Relaxed structures from a DFT study of the gas-phase ligand exchange TiF4 + AlI3 → TiF3I + AlFI2

They can include metastable forms and fragments. Learned potentials proposed many of the starting structures.

A free molecule (3 F, 1 I and 1 Ti atoms, singlet), relaxed in ωB97X-D3(BJ):
5
pbc="F F F"
Ti -0.047 0.015 0.146
F -1.626 0.743 0.181
F -0.112 -1.545 0.91
F 1.072 1.029 1.006
I 0.713 -0.243 -2.244

The products' complex (1 Al, 4 F, 3 I and 1 Ti atoms, singlet), relaxed in ωB97X-D3(BJ):
9
pbc="F F F"
Ti 0.757 0.944 -0.638
F -0.298 0.561 1.042
F 1.433 2.293 0.215
F 0.342 -1.029 -0.558
F 2.13 0.51 -1.601
Al -0.707 -1.167 0.878
I 0.366 -2.483 2.618
I -3.031 -1.452 0.223
I -0.993 1.822 -2.179

An intermediate (1 Al, 4 F, 3 I and 1 Ti atoms, singlet), relaxed in ωB97X-D3(BJ):
9
pbc="F F F"
Ti 1.094 0.181 -1.054
F 2.087 1.503 -1.609
F -0.269 -0.995 -0.047
F 2.32 -0.943 -0.569
F 0.281 -0.238 -2.524
Al -1.266 -0.268 1.205
I -0.003 1.959 0.696
I -3.588 -0.103 0.489
I -0.656 -1.095 3.413

An intermediate (1 Al, 4 F, 3 I and 1 Ti atoms, singlet), relaxed in ωB97X-D3(BJ):
9
pbc="F F F"
Ti 0.667 0.238 -1.065
F 0.134 1.662 -1.904
F 0.498 -1.002 -2.269
F -1.275 -0.123 -0.363
F 2.388 0.461 -0.978
Al -0.953 -0.316 1.351
I 0.409 1.798 1.442
I -2.785 -0.775 2.858
I 0.918 -1.944 0.928
